Relaxed structures from a DFT study of one Pd atom on free-standing monolayer 1H-MoS2 with two S vacancies, one in each face and as close as they can be

They can include metastable forms and reference structures, such as a clean host or a free molecule. Learned potentials proposed many of the starting structures, and made any amorphous part.

A slab (Mo27PdS52), relaxed in r2SCAN+rVV10:
80
Lattice="14.2758 8.2421 0 -14.2758 8.2421 0 0 0 17" pbc="T T F"
S -1.543 2.68 6.703
S 1.54 2.68 6.703
S -4.749 2.764 6.703
S 4.747 2.764 6.703
S -9.544 5.532 6.709
S -6.351 5.519 6.705
S -3.164 5.493 6.704
S -0.001 5.488 6.709
S 3.162 5.494 6.704
S 6.348 5.519 6.705
S 9.542 5.532 6.709
S -11.204 8.271 6.703
S -7.957 8.269 6.704
S -4.76 8.265 6.706
S -1.586 8.26 6.705
S 1.584 8.26 6.705
S 4.757 8.265 6.706
S 7.955 8.269 6.704
S 11.202 8.271 6.703
S -6.342 11.015 6.705
S -3.157 11.032 6.705
S -0.001 11.025 6.704
S 3.155 11.032 6.705
S 6.339 11.015 6.705
S -1.532 13.844 6.704
S 1.529 13.844 6.704
Mo -1.479 0.876 8.265
Mo 1.477 0.876 8.265
Mo -0.001 3.636 8.264
Mo -6.343 3.684 8.258
Mo -3.157 3.653 8.258
Mo 3.155 3.653 8.258
Mo 6.341 3.684 8.258
Mo -7.947 6.438 8.259
Mo -4.755 6.425 8.258
Mo -1.585 6.418 8.259
Mo 1.582 6.418 8.259
Mo 4.752 6.425 8.258
Mo 7.944 6.438 8.259
Mo -11.147 6.458 8.264
Mo 11.145 6.458 8.264
Mo -9.554 9.183 8.258
Mo -6.355 9.18 8.258
Mo -3.169 9.189 8.258
Mo -0.001 9.184 8.258
Mo 3.166 9.189 8.258
Mo 6.353 9.18 8.258
Mo 9.552 9.183 8.258
Mo -4.748 11.938 8.259
Mo 4.745 11.938 8.259
Mo -1.567 11.959 8.259
Mo 1.565 11.959 8.259
Mo -0.001 14.802 8.266
S -1.551 2.674 9.816
S 1.548 2.674 9.816
S -4.751 2.765 9.812
S 4.748 2.765 9.812
S -9.54 5.53 9.812
S -6.35 5.519 9.811
S -3.166 5.493 9.812
S -0.001 5.492 9.812
S 3.163 5.493 9.812
S 6.347 5.519 9.811
S 9.538 5.53 9.812
S -11.206 8.281 9.816
S -7.956 8.27 9.812
S -4.76 8.265 9.809
S -1.587 8.26 9.811
S 1.585 8.26 9.811
S 4.757 8.265 9.81
S 7.954 8.27 9.812
S 11.203 8.281 9.816
S -6.342 11.015 9.811
S -3.157 11.031 9.812
S -0.001 11.023 9.812
S 3.154 11.031 9.812
S 6.34 11.015 9.811
S -1.523 13.84 9.816
S 1.52 13.84 9.816
Pd -0.001 0.028 10.297
